Relaxed surfaces of Cs3VTe4 (Pnma)

Miller indices refer to the conventional cell with roughly a = 10.7 Å, b = 12.3 Å, c = 10.6 Å. A slab's termination, or an adsorbate's site, needn't be the most stable one. Unless it was free, the lattice is the bulk crystal's, which may come from another functional.

A (111) slab (24 Cs, 32 Te and 8 V atoms), relaxed in r2SCAN+rVV10 with the first 22 atoms held:
64
Lattice="15.0747 0 0 -7.5544 14.5004 0 0 0 29.2212" pbc="T T F"
Te 4.265 2.308 12.593
Te 6.592 11.915 12.692
Te 3.408 9.441 12.786
Cs -4.983 13.361 13.213
Te 0.277 1.864 13.323
Cs -1.902 4.938 13.316
Cs 5.017 6.069 13.282
Cs 9.418 9.153 13.26
Te -1.603 11.573 13.255
Te 10.855 1.815 13.404
Cs 7.264 1.069 14.629
Cs 0.324 8.342 14.592
Te -3.267 7.596 15.817
Cs 2.572 3.342 15.94
Cs 9.49 4.473 15.905
Te 7.311 7.547 15.898
Cs 13.245 0.258 15.961
Cs 5.017 10.55 16.008
Te 1.637 12.339 15.967
Te -3.374 14.471 16.435
Te 8.517 11.996 16.529
Te 3.324 7.103 16.628
Cs -0.43 5.086 8.817
Te -0.359 11.469 9.371
Te 4.329 11.476 9.392
Te 1.691 2.061 9.46
Cs 10.112 7.301 9.512
Cs 1.949 8.585 9.542
Cs -2.731 14.354 9.625
Te 11.451 3.69 9.78
Cs 5.77 4.468 9.82
Te -4.273 10.973 10.212
Cs 13.323 0.346 10.452
Te 8.081 1.54 10.47
Te 6.57 8.286 10.537
V -1.951 10.505 11.003
Te -1.599 8.012 11.118
V 5.272 10.284 11.34
V 9.768 3.026 11.499
V 1.962 2.889 11.801
Te 1.68 5.379 11.874
Cs 1.913 12.847 12.127
Te 8.659 5.108 12.332
Te -1.071 4.303 16.889
Cs -1.879 11.065 17.094
Te 5.909 4.032 17.348
V 5.626 6.522 17.42
V -2.179 6.385 17.722
V -5.238 13.627 17.882
Te 9.187 1.399 18.103
V 1.985 13.406 18.218
Te 1.019 1.125 18.684
Te -0.493 7.871 18.751
Cs 9.34 9.065 18.769
Te 4.307 12.938 19.01
Cs 1.819 4.943 19.401
Te 11.213 5.721 19.441
Cs 2.765 9.557 19.596
Cs 5.64 0.826 19.68
Cs 12.551 2.11 19.71
Te 5.898 7.35 19.762
Te -4.295 12.436 19.83
Te 0.393 12.442 19.85
Cs 8.019 4.325 20.404

A (011) slab (24 Cs, 32 Te and 8 V atoms), relaxed in r2SCAN+rVV10:
64
Lattice="10.6715 0 0 0 16.3345 0 0 0 31.889" pbc="T T F"
Te 7.043 2.64 8.324
Te 8.964 10.807 8.324
Cs 3.924 4.482 9.431
Cs 1.412 12.649 9.431
Te 10.629 4.144 9.463
Te 5.379 12.311 9.463
Cs 0.214 0.376 9.821
Cs 5.122 8.543 9.821
V 8.308 3.575 10.221
V 7.7 11.742 10.221
Cs 10.121 7.8 10.392
Cs 5.886 15.967 10.392
Te 7.18 5.592 11.194
Te 8.828 13.759 11.194
Te 3.09 1.845 11.757
Te 2.246 10.012 11.757
Te 8.393 1.859 12.047
Te 7.614 10.026 12.047
Te 3.55 6.387 12.907
Te 1.786 14.554 12.907
Cs 0.441 4.14 13.274
Cs 4.895 12.308 13.274
V 3.004 0.247 13.667
V 2.332 8.415 13.667
Cs 5.695 3.473 14.08
Cs 10.312 11.64 14.08
Te 0.008 7.797 14.347
Te 5.328 15.964 14.347
Cs 6.875 7.549 14.756
Cs 9.132 15.716 14.756
Te 1.863 1.35 15.584
Te 3.473 9.517 15.584
Te 8.809 3.558 16.305
Te 7.199 11.725 16.305
Cs 1.539 5.526 17.133
Cs 3.797 13.693 17.133
Te 5.344 5.278 17.542
Te 10.663 13.446 17.542
Cs 4.977 1.435 17.809
Cs 0.359 9.602 17.809
V 7.668 4.66 18.222
V 8.34 12.827 18.222
Cs 10.23 0.767 18.615
Cs 5.777 8.934 18.615
Te 8.885 6.688 18.982
Te 7.122 14.855 18.982
Te 2.278 3.049 19.842
Te 3.057 11.216 19.842
Te 7.582 3.063 20.132
Te 8.426 11.23 20.132
Te 1.844 7.483 20.695
Te 3.492 15.65 20.695
Cs 4.785 5.275 21.497
Cs 0.55 13.442 21.497
V 2.364 1.333 21.668
V 2.972 9.5 21.668
Cs 10.458 4.532 22.068
Cs 5.549 12.699 22.068
Te 0.043 0.764 22.426
Te 5.293 8.931 22.426
Cs 6.748 0.426 22.458
Cs 9.26 8.593 22.458
Te 3.628 2.268 23.565
Te 1.707 10.435 23.565

A (110) slab (24 Cs, 32 Te and 8 V atoms), relaxed in r2SCAN+rVV10:
64
Lattice="10.6474 0 0 0 16.3502 0 0 0 32.5441" pbc="T T F"
Te 9.85 0.892 8.233
Te 1.705 10.515 8.878
Cs 1.989 15.014 9.479
Cs 6.557 2.138 9.667
Te 2.614 2.589 9.667
Te 9.692 4.634 9.764
Te 8.375 11.259 9.817
V 0.14 2.412 9.962
Cs 2.375 6.483 10.108
Cs 7.433 7.622 10.091
V 0.025 10.762 10.668
Cs 8.499 14.807 10.814
Cs 4.545 11.629 11.289
Te 10.5 8.612 11.923
Te 5.887 4.729 12.149
Te 4.83 15.442 12.102
Te 10.262 1.466 12.243
Te 0.784 12.614 12.22
Cs 3.11 2.345 13.445
Te 5.74 8.549 13.464
Cs 9.483 5.363 13.622
Te 2.536 6.091 13.947
V 5.012 6.21 13.955
Cs 8.496 11.053 14.16
Cs 2.22 9.836 14.441
V 5.58 14.765 14.409
Te 8.055 14.834 14.46
Cs 7.515 2.191 14.853
Te 4.891 12.459 15.047
Cs 1.102 15.187 15.084
Te 4.652 16.326 16.119
Te 5.854 5.426 16.169
Te 0.531 2.602 16.375
Te 9.976 8.052 16.425
Cs 6.425 9.191 17.46
Te 10.214 11.919 17.497
Cs 2.192 5.837 17.691
Te 2.732 9.544 18.084
V 0.256 9.613 18.135
Cs 7.544 14.542 18.103
Cs 3.172 13.325 18.384
V 10.335 1.818 18.589
Te 7.86 1.937 18.597
Cs 4.16 2.665 18.922
Cs 8.434 5.683 19.099
Te 0.416 15.829 19.08
Te 4.938 6.561 20.301
Te 6.107 11.764 20.324
Te 0.563 3.298 20.395
Te 10.154 8.936 20.442
Te 5.176 15.766 20.622
Cs 9.869 12.749 21.255
Cs 3.175 9.57 21.731
V 5.349 13.616 21.876
Cs 7.699 1.545 22.436
Cs 2.109 0.406 22.453
V 5.464 5.616 22.582
Te 3.052 13.119 22.727
Te 4.368 3.394 22.78
Te 7.938 5.438 22.877
Cs 1.234 5.89 22.877
Cs 7.312 9.364 23.065
Te 7.029 13.862 23.666
Te 4.526 7.135 24.311

A (110) slab (36 Cs, 48 Te and 12 V atoms), relaxed in r2SCAN+rVV10:
96
Lattice="10.6474 0 0 0 16.3502 0 0 0 40.6291" pbc="T T F"
Te 9.878 0.851 8.275
Te 1.752 10.597 8.858
Cs 2.051 15.012 9.483
Cs 6.574 2.147 9.605
Te 2.637 2.597 9.666
Te 9.704 4.636 9.7
Te 8.42 11.33 9.807
V 0.162 2.423 9.96
Cs 2.379 6.511 10.007
Cs 7.479 7.672 10.037
V 0.069 10.816 10.651
Cs 8.544 14.843 10.947
Cs 4.585 11.666 11.303
Te 10.54 8.652 11.874
Te 5.894 4.763 12.054
Te 0.834 12.644 12.234
Te 4.889 15.468 12.181
Te 10.287 1.538 12.265
Te 5.776 8.572 13.411
Cs 3.153 2.378 13.454
Cs 9.473 5.392 13.555
Te 2.535 6.129 13.82
V 5.008 6.235 13.86
Cs 8.536 11.089 14.159
Cs 2.257 9.845 14.424
V 5.6 14.772 14.496
Te 8.066 14.854 14.635
Cs 7.461 2.206 14.8
Te 4.925 12.453 15.084
Cs 1.104 15.228 15.073
Te 5.796 5.416 16.08
Te 4.625 16.323 16.198
Te 0.481 2.635 16.262
Te 9.976 8.114 16.299
Cs 6.404 9.178 17.381
Cs 2.175 5.823 17.572
Te 10.135 11.96 17.576
V 0.225 9.629 18.08
Te 2.714 9.559 18.085
Cs 3.11 13.314 18.34
Cs 7.426 14.563 18.327
V 10.341 1.887 18.501
Te 7.856 1.97 18.544
Cs 8.408 5.702 18.865
Te 0.4 15.9 19.004
Cs 4.187 2.393 19.164
Te 0.617 3.423 20.256
Te 4.766 6.146 20.321
Te 10.089 8.847 20.308
Te 5.941 11.57 20.373
Cs 9.51 12.6 21.465
Te 5.724 15.442 21.625
Cs 3.084 9.291 21.764
Te 2.532 13.023 22.085
V 5.017 13.105 22.128
Cs 2.102 0.43 22.302
Cs 8.433 1.679 22.29
V 5.549 5.363 22.549
Te 8.038 5.434 22.544
Te 4.811 3.033 23.053
Cs 7.499 9.169 23.057
Cs 1.08 5.815 23.248
Te 4.653 6.878 24.33
Te 5.804 12.358 24.367
Te 9.949 15.02 24.431
Te 0.472 9.576 24.549
Te 10.248 2.54 25.545
Cs 6.428 16.115 25.556
Cs 2.137 12.787 25.829
Te 2.742 0.138 25.994
V 0.276 0.221 26.133
Cs 7.581 5.147 26.205
Cs 3.212 3.903 26.47
V 10.332 8.757 26.769
Te 7.859 8.863 26.809
Cs 4.15 9.6 27.074
Te 0.452 6.421 27.218
Cs 8.477 12.615 27.176
Te 6.158 2.349 28.395
Te 4.964 13.454 28.364
Te 10.213 15.875 28.448
Te 0.57 10.23 28.575
Te 5.217 6.34 28.755
Cs 9.908 3.326 29.326
Cs 3.22 0.15 29.682
V 5.393 4.176 29.978
Cs 2.155 7.321 30.592
Cs 7.702 8.482 30.622
V 5.486 12.57 30.669
Te 3.097 3.663 30.822
Te 4.38 10.357 30.929
Te 7.961 12.395 30.963
Cs 1.25 12.845 31.024
Cs 7.375 16.331 31.146
Te 7.076 4.395 31.771
Te 4.554 14.142 32.354

A (010) slab (12 Cs, 16 Te and 4 V atoms), relaxed in r2SCAN+rVV10:
32
Lattice="10.6715 0 0 0 10.6474 0 0 0 27.8187" pbc="T T F"
Cs 5.704 2.244 8.251
Cs 0.368 3.08 8.251
Te 7.052 5.81 8.835
Te 1.716 10.161 8.835
V 2.963 0.334 10.807
Te 8.393 2.477 10.762
Te 3.057 2.847 10.762
V 8.299 4.99 10.807
Te 10.634 5.897 10.76
Te 5.298 10.074 10.76
Cs 3.771 6.596 10.907
Cs 9.107 9.375 10.907
Te 7.207 5.71 12.933
Te 1.872 10.261 12.933
Cs 5.689 2.146 13.438
Cs 0.353 3.178 13.438
Cs 10.319 7.47 14.38
Cs 4.983 8.501 14.38
Te 8.8 0.387 14.885
Te 3.464 4.937 14.885
Cs 1.565 1.272 16.912
Cs 6.901 4.051 16.912
V 2.373 5.657 17.012
V 7.708 10.314 17.012
Te 5.373 0.573 17.059
Te 0.038 4.751 17.059
Te 7.614 7.801 17.056
Te 2.278 8.17 17.056
Te 8.956 0.486 18.983
Te 3.62 4.838 18.983
Cs 10.303 7.567 19.568
Cs 4.967 8.404 19.568

A (101) slab (24 Cs, 32 Te and 8 V atoms), relaxed in r2SCAN+rVV10:
64
Lattice="12.3875 0 0 0 15.0747 0 0 0 32.0608" pbc="T T F"
Cs 9.291 9.525 8.407
Te 9.291 3.861 8.554
Te 7.204 13.381 9.476
Te 11.377 13.381 9.476
Te 7.254 6.874 10.247
Te 11.327 6.874 10.247
V 9.291 5.455 10.416
Cs 6.777 2.044 10.744
Cs 11.804 2.044 10.744
Cs 0.426 10.164 10.785
Cs 5.768 10.164 10.785
V 9.291 13.155 10.826
Cs 3.097 14.716 10.822
Te 3.097 3.34 11.649
Te 3.097 7.793 11.906
Te 9.291 10.896 11.942
Te 9.291 4.243 12.649
Te 9.291 14.897 12.582
Te 3.097 11.784 12.884
Cs 0.453 5.584 13.429
Cs 5.741 5.584 13.429
V 3.097 9.414 13.774
V 3.097 2.322 13.937
Cs 9.291 7.808 14.128
Te 1.03 0.943 14.201
Te 5.163 0.943 14.201
Cs 6.718 12.583 14.261
Cs 11.863 12.583 14.261
Te 1.011 9.109 15.094
Te 5.183 9.109 15.094
Cs 9.291 1.868 15.635
Te 3.097 4.107 15.663
Te 9.291 10.9 16.398
Cs 3.097 13.138 16.425
Te 7.204 5.897 16.967
Te 11.377 5.897 16.967
Cs 0.525 2.423 17.8
Cs 5.669 2.423 17.8
Cs 3.097 7.199 17.933
Te 7.224 14.064 17.86
Te 11.357 14.064 17.86
V 9.291 12.685 18.124
V 9.291 5.593 18.287
Cs 6.647 9.423 18.632
Cs 11.935 9.423 18.632
Te 9.291 3.223 19.177
Te 3.097 10.763 19.412
Te 3.097 0.109 19.479
Te 3.097 4.11 20.119
Te 9.291 7.214 20.155
Te 9.291 11.666 20.412
Cs 9.291 0.29 21.239
V 3.097 1.852 21.234
Cs 6.62 4.843 21.275
Cs 11.962 4.843 21.275
Cs 0.583 12.962 21.317
Cs 5.611 12.962 21.317
V 3.097 9.552 21.645
Te 1.06 8.133 21.814
Te 5.134 8.133 21.814
Te 1.01 1.626 22.585
Te 5.184 1.626 22.585
Te 3.097 11.145 23.507
Cs 3.097 5.482 23.654

A (001) slab (12 Cs, 16 Te and 4 V atoms), relaxed in r2SCAN+rVV10:
32
Lattice="10.6715 0 0 0 12.3875 0 0 0 27.2056" pbc="T T F"
Te 3.164 9.291 8.114
Cs 5.585 6.5 8.848
Cs 5.585 12.081 8.848
Cs 1.266 3.097 9.991
Te 5.23 3.097 10.353
Te 8.751 1.008 10.469
Te 8.751 5.186 10.469
V 3.132 9.291 10.585
V 7.599 3.097 11.202
Te 1.977 7.221 11.354
Te 1.977 11.36 11.354
Te 5.505 9.291 11.518
Cs 9.338 9.291 12
Cs 4.961 0.437 13.19
Cs 4.961 5.757 13.19
Te 2.27 3.097 13.52
Te 7.606 3.097 13.685
Cs 10.297 0.437 14.016
Cs 10.297 5.757 14.016
Cs 4.002 9.291 15.205
Te 0.17 9.291 15.687
Te 7.313 7.221 15.851
Te 7.313 11.36 15.851
V 2.263 3.097 16.004
V 8.467 9.291 16.62
Te 3.415 1.008 16.736
Te 3.415 5.186 16.736
Te 10.566 3.097 16.852
Cs 6.602 3.097 17.215
Cs 0.249 6.5 18.357
Cs 0.249 12.081 18.357
Te 8.499 9.291 19.092

A (210) slab (36 Cs, 48 Te and 12 V atoms), relaxed in r2SCAN+rVV10 with the first 40 atoms held:
96
Lattice="10.6474 0 0 0 26.9755 0 0 0 31.8146" pbc="T T F"
Te 4.859 11.795 13.09
Te 0.465 25.282 13.09
Cs 2.169 5.724 13.243
Cs 3.155 19.212 13.243
Cs 8.478 6.941 13.671
Cs 7.493 20.429 13.671
Te 5.789 0.87 13.824
Te 10.182 14.358 13.824
Te 9.977 3.49 14.686
Te 4.859 8.002 14.724
Te 5.994 16.978 14.686
Te 0.465 21.49 14.724
V 5.594 10.366 14.993
V 10.377 23.854 14.993
Te 8.075 10.408 15.091
Te 7.896 23.896 15.091
Cs 2.169 0.907 15.318
Cs 3.155 14.394 15.318
Cs 1.102 10.681 15.724
Cs 4.222 24.169 15.724
Cs 6.425 4.095 16.09
Cs 9.546 17.583 16.09
Cs 8.478 0.381 16.497
Cs 7.493 13.869 16.497
Te 2.751 4.368 16.724
Te 2.573 17.855 16.724
V 0.271 4.41 16.822
V 5.053 17.898 16.822
Te 10.182 6.774 17.09
Te 4.653 11.286 17.129
Te 5.789 20.262 17.09
Te 0.67 24.774 17.129
Te 4.859 0.418 17.991
Te 0.465 13.906 17.991
Cs 3.155 7.835 18.144
Cs 2.169 21.322 18.144
Cs 7.493 9.052 18.571
Cs 8.478 22.54 18.571
Te 10.182 2.981 18.724
Te 5.789 16.469 18.724
Te 1.068 9.036 8.353
Te 4.256 22.524 8.353
Cs 7.237 5.011 8.74
Cs 8.734 18.499 8.74
Te 6.083 1.404 9.766
Te 9.888 14.892 9.766
Te 7.935 8.514 9.914
Te 8.036 22.002 9.914
Te 0.026 5.59 10.233
V 10.392 8.067 10.176
Te 5.298 19.078 10.233
V 5.579 21.554 10.176
Cs 1.919 12.195 10.432
Cs 3.404 25.682 10.432
Cs 4.218 8.403 10.932
Cs 1.106 21.891 10.932
Cs 9.437 2.096 11.442
Cs 6.534 15.584 11.442
Cs 8.465 11.745 11.63
Cs 7.506 25.233 11.63
Te 2.601 2.224 11.705
Te 2.723 15.712 11.705
V 5.068 2.293 11.88
V 0.256 15.781 11.88
Te 5.804 4.659 12.222
Te 10.167 18.147 12.222
Te 0.62 9.119 12.317
Te 4.704 22.607 12.317
Te 5.944 5.657 19.497
Te 10.027 19.145 19.497
Te 0.481 10.116 19.593
Te 4.843 23.604 19.593
V 10.392 12.483 19.935
V 5.579 25.97 19.935
Te 7.925 12.552 20.11
Te 8.046 26.039 20.11
Cs 3.142 3.031 20.185
Cs 2.182 16.518 20.185
Cs 4.113 12.68 20.373
Cs 1.21 26.168 20.373
Cs 9.541 6.372 20.882
Cs 6.43 19.86 20.882
Cs 7.243 2.581 21.383
Cs 8.728 16.069 21.383
V 5.068 6.709 21.639
Te 5.35 9.186 21.581
V 0.256 20.197 21.639
Te 10.622 22.674 21.581
Te 2.612 6.262 21.901
Te 2.712 19.75 21.901
Te 0.76 13.372 22.049
Te 4.564 26.86 22.049
Cs 1.913 9.765 23.075
Cs 3.411 23.253 23.075
Te 6.392 5.74 23.461
Te 9.579 19.227 23.461

A (212) slab (36 Cs, 48 Te and 12 V atoms), relaxed in r2SCAN+rVV10 with the first 46 atoms held:
96
Lattice="15.0747 0 0 -7.5544 25.8961 0 0 0 29.5791" pbc="T T F"
Te 10.894 7.424 12.326
Te 9.123 3.121 12.369
Te 5.883 9.605 12.402
Te 7.243 20.408 12.446
Te -3.335 20.436 12.537
Cs 2.504 11.327 12.887
Te -6.626 24.875 12.942
Te -0.997 9.797 13.032
Cs 4.949 23.344 13.087
Te 10.787 14.236 13.437
Te 0.209 14.263 13.527
Te 4.112 1.352 13.648
Te 5.883 5.654 13.604
Te 1.569 25.066 13.571
Cs 9.422 10.599 13.754
V 12.722 7.913 13.933
Cs 0.256 20.853 13.909
Cs 13.177 1.513 14.178
Te -0.997 5.846 14.234
V 5.567 8.024 14.3
Te 4.197 14.512 14.345
Cs -1.97 17.239 14.298
Cs 4.949 18.326 14.613
Cs 2.504 4.494 14.966
Te 3.255 8.308 15.234
Cs 9.422 5.581 15.281
V 1.886 14.796 15.279
Te 8.449 16.974 15.345
Cs -5.725 21.307 15.401
V 9.805 14.908 15.646
Cs 7.196 1.967 15.67
Cs -1.97 12.221 15.825
Te 3.34 21.468 15.931
Te 1.569 17.166 15.975
Te -1.671 23.65 16.008
Te 7.243 8.557 16.052
Te 11.74 8.585 16.142
Te 8.449 13.024 16.547
Cs -5.051 25.372 16.493
Te 6.523 23.842 16.638
Cs 4.949 11.493 16.692
Te 10.787 2.384 17.042
Te 0.209 2.412 17.133
Te 1.569 13.215 17.177
Te -1.671 19.699 17.21
Te -3.442 15.397 17.253
Cs 1.811 19.132 8.365
Te -3.743 19.584 8.555
Te 5.796 20.854 8.648
Cs 2.834 23.241 9.37
Te 7.916 0.167 9.823
Te -0.51 21.638 9.808
Te 3.145 0.227 9.858
Cs -5.838 22.499 9.963
Te 5.842 17.158 10.443
V -2.135 19.847 10.387
Cs 5.607 2.899 10.692
Cs 7.837 6.617 10.691
Te -0.922 17.672 10.693
Te 11.822 0.49 10.776
V 5.565 19.637 10.779
Cs 12.486 4.174 11.008
Cs 9.627 17.578 11.342
V 9.488 0.732 11.643
Cs 2.417 16.505 11.599
Te 3.271 20.13 11.69
Te 0.95 3.071 11.776
Cs 1.699 6.954 11.946
V 2.233 0.905 12.046
Cs -1.985 24.111 12.189
Cs 7.211 14.217 12.451
Cs 0.241 8.604 17.128
Cs 1.883 24.605 17.39
V 5.219 21.915 17.533
Cs 5.753 15.866 17.633
Te 6.502 19.75 17.803
Te 4.181 2.69 17.889
V -2.036 22.089 17.936
Cs 5.035 6.315 17.98
Cs 12.899 5.243 18.237
Cs -5.034 18.646 18.571
V 1.887 3.183 18.8
Te -4.37 22.33 18.803
Te 8.374 5.148 18.886
Cs -0.385 16.203 18.888
Cs 1.845 19.921 18.888
Te 1.61 5.662 19.136
V 9.587 2.974 19.192
Cs 13.29 0.321 19.617
Te 4.307 22.593 19.722
Te 7.962 1.183 19.771
Te -0.464 22.653 19.756
Cs -2.937 25.476 20.209
Te 1.656 1.966 20.931
Te 11.195 3.237 21.024
Cs 5.641 3.689 21.215

A (212) slab (60 Cs, 80 Te and 20 V atoms), relaxed in r2SCAN+rVV10 with the first 46 atoms held:
160
Lattice="15.0747 0 0 -7.5544 25.8961 0 0 0 36.7901" pbc="T T F"
Te 3.34 21.468 15.931
Te 1.569 17.166 15.975
Te -1.671 23.65 16.008
Te 7.243 8.557 16.052
Te 11.74 8.585 16.142
Te 8.449 13.024 16.547
Cs -5.051 25.372 16.493
Te 6.523 23.842 16.638
Cs 4.949 11.493 16.692
Te 10.787 2.384 17.042
Te 0.209 2.412 17.133
Te 1.569 13.215 17.177
Te -1.671 19.699 17.21
Te -3.442 15.397 17.253
Cs 1.868 24.644 17.36
Cs 0.256 9.002 17.514
V 5.167 21.958 17.539
Cs 5.623 15.558 17.784
Te 6.523 19.891 17.84
Cs 13.105 5.388 17.904
V -1.988 22.069 17.905
Te 4.197 2.661 17.95
Cs 4.949 6.475 18.219
Cs -5.051 18.539 18.572
Te -4.299 22.353 18.84
V 1.886 2.945 18.885
Cs 1.868 19.626 18.886
Te 8.449 5.123 18.951
Cs 9.35 9.456 19.007
V 9.805 3.057 19.251
Cs -0.358 16.012 19.276
Cs 13.105 0.37 19.43
Te 3.34 9.617 19.537
Te 1.569 5.315 19.58
Te -1.671 11.799 19.613
Te -0.312 22.602 19.657
Te 4.185 22.63 19.748
Cs 10.024 13.521 20.098
Te 8.449 1.172 20.153
Te 6.523 11.991 20.243
Cs -2.606 25.538 20.298
Te 3.233 16.429 20.648
Te 7.73 16.457 20.738
Te 1.569 1.364 20.782
Te -1.671 7.848 20.815
Te 11.633 3.546 20.859
Cs 1.857 19.157 8.374
Te -3.736 19.741 8.479
Te 5.753 20.841 8.553
Cs 2.894 23.322 9.339
Te -0.466 21.753 9.729
Te 7.991 0.295 9.756
Te 3.131 0.321 9.897
Cs -5.879 22.621 9.874
V -2.131 19.999 10.311
Te 5.789 17.191 10.451
Cs 5.614 2.975 10.708
Te -0.963 17.808 10.659
V 5.556 19.675 10.717
Te 11.885 0.588 10.755
Cs 7.954 6.676 10.812
Cs 12.513 4.273 10.943
Cs 9.691 17.63 11.261
V 9.546 0.854 11.585
Cs 2.352 16.615 11.749
Te 3.302 20.235 11.695
Te 0.898 3.066 11.876
Cs 1.766 6.831 12.046
V 2.24 0.953 12.108
Te 11.173 7.665 12.147
Cs -1.932 24.243 12.122
Te 9.137 3.24 12.323
Te 5.946 9.589 12.322
Te 7.308 20.454 12.298
Te -3.346 20.646 12.437
Cs 7.205 14.252 12.508
Cs 2.606 11.391 12.95
Te -6.593 24.912 13.014
Cs 5.006 23.374 13.123
Te -0.553 9.574 13.381
Te 10.856 14.212 13.428
Te 0.153 14.23 13.545
Te 1.634 25.154 13.49
Te 5.803 5.641 13.646
Te 4.117 1.434 13.704
Cs 9.461 10.618 13.768
Cs 0.234 21.009 13.792
V -2.238 7.875 13.994
Cs 13.182 1.446 14.224
Cs -2.025 17.335 14.242
Te -1.15 5.657 14.285
V 5.583 8.046 14.277
Te 4.165 14.506 14.374
Cs 5.028 18.381 14.597
Cs 2.484 4.478 15.11
Te 3.279 8.362 15.197
Te 8.507 16.965 15.226
Cs 9.515 5.583 15.25
V 1.828 14.793 15.284
Cs -5.695 21.38 15.307
V 9.838 14.897 15.615
Cs 7.222 1.923 15.655
Cs -1.957 12.205 15.828
Cs 1.855 12.81 20.962
Cs 7.75 23.091 21.135
V 5.134 10.118 21.175
Cs 5.593 3.634 21.483
V -1.93 10.221 21.506
Cs 5.458 19.431 21.54
Te 6.465 8.049 21.564
Te -3.381 16.652 21.593
Cs -2.586 20.537 21.68
Cs 9.945 6.633 22.193
Te 10.808 10.508 22.416
Cs 1.922 7.679 22.549
V 9.39 16.968 22.513
Te 1.048 19.357 22.505
Cs 1.791 23.568 22.566
V 2.136 17.139 22.796
Cs -0.336 4.005 22.998
Cs 5.512 14.397 23.022
Te 9.17 19.373 23.144
Te -4.219 23.58 23.086
Te -0.255 10.784 23.245
Te 5.784 25.756 23.3
Te 4.117 10.802 23.362
Te 0.451 15.441 23.409
Cs 9.966 1.64 23.667
Te 6.491 0.102 23.776
Cs -2.708 13.623 23.84
Cs 7.768 10.762 24.282
Te 3.244 4.368 24.353
Te 7.665 4.56 24.492
Te 9.026 15.425 24.468
Te 5.836 21.774 24.467
Te 3.799 17.349 24.643
Cs 1.829 0.771 24.668
Cs -1.869 18.183 24.744
V -2.343 24.061 24.682
Te -1 21.948 24.914
Cs 12.621 8.399 25.041
Te 11.671 4.78 25.095
V 5.427 24.16 25.205
Cs 5.282 7.384 25.529
Cs 2.459 20.741 25.847
Cs 7.018 18.338 25.978
Te 3.088 24.426 26.035
V 9.417 5.339 26.073
Te 0.861 7.206 26.131
Cs -5.716 22.04 26.082
Te 9.183 7.823 26.339
V 2.029 5.015 26.479
Cs 5.777 2.393 26.917
Te -3.234 24.693 26.893
Te 6.981 24.719 27.034
Te 0.363 3.261 27.061
Cs 12.078 1.692 27.451
Te 9.22 4.173 28.237
Te 3.634 5.273 28.312
Cs 13.115 5.857 28.417

A (011) slab (24 Cs, 32 Te and 8 V atoms), relaxed in r2SCAN+rVV10 with the first 32 atoms held:
64
Lattice="10.6715 0 0 0 16.3345 0 0 0 32.6643" pbc="T T F"
Te 7.16 2.313 12.615
Te 8.847 10.48 12.615
Cs 3.803 4.294 13.478
Cs 1.533 12.461 13.478
Te 10.667 4.012 13.805
Te 5.34 12.18 13.805
Cs 0.437 0.173 14.249
Cs 4.899 8.34 14.249
V 8.342 3.399 14.519
V 7.666 11.566 14.519
Cs 10.234 7.698 14.996
Cs 5.773 15.865 14.996
Te 7.16 5.444 15.307
Te 8.847 13.612 15.307
Te 3.113 1.898 16.265
Te 2.223 10.066 16.265
Te 8.448 1.782 16.4
Te 7.559 9.95 16.4
Te 3.512 6.404 17.357
Te 1.824 14.571 17.357
Cs 0.437 4.15 17.668
Cs 4.899 12.318 17.668
V 3.006 0.282 18.146
V 2.33 8.449 18.146
Cs 5.773 3.508 18.415
Cs 10.234 11.675 18.415
Te 0.004 7.836 18.859
Te 5.332 16.003 18.859
Cs 6.869 7.554 19.186
Cs 9.138 15.722 19.186
Te 1.824 1.368 20.049
Te 3.512 9.535 20.049
Te 2.277 0.331 8.103
Te 3.059 8.498 8.103
Cs 4.665 2.978 9.404
Cs 0.671 11.145 9.404
Te 1.639 5.153 9.835
Te 3.697 13.32 9.835
V 2.996 7.2 10.174
V 2.34 15.367 10.174
Cs 10.408 2.104 10.443
Cs 5.6 10.272 10.443
Te 5.353 6.533 10.823
Te 10.654 14.7 10.823
Cs 9.126 6.582 11.389
Cs 6.881 14.749 11.389
Te 3.406 0.435 11.981
Te 1.93 8.603 11.981
Te 8.741 3.245 20.683
Te 7.266 11.413 20.683
Cs 1.545 5.266 21.275
Cs 3.79 13.434 21.275
Te 5.319 5.315 21.841
Te 0.017 13.483 21.841
Cs 5.072 1.576 22.221
Cs 0.264 9.744 22.221
V 7.676 4.648 22.49
V 8.332 12.815 22.49
Te 9.033 6.695 22.83
Te 6.975 14.862 22.83
Cs 10 0.703 23.261
Cs 6.007 8.87 23.261
Te 7.612 3.35 24.561
Te 8.395 11.517 24.561
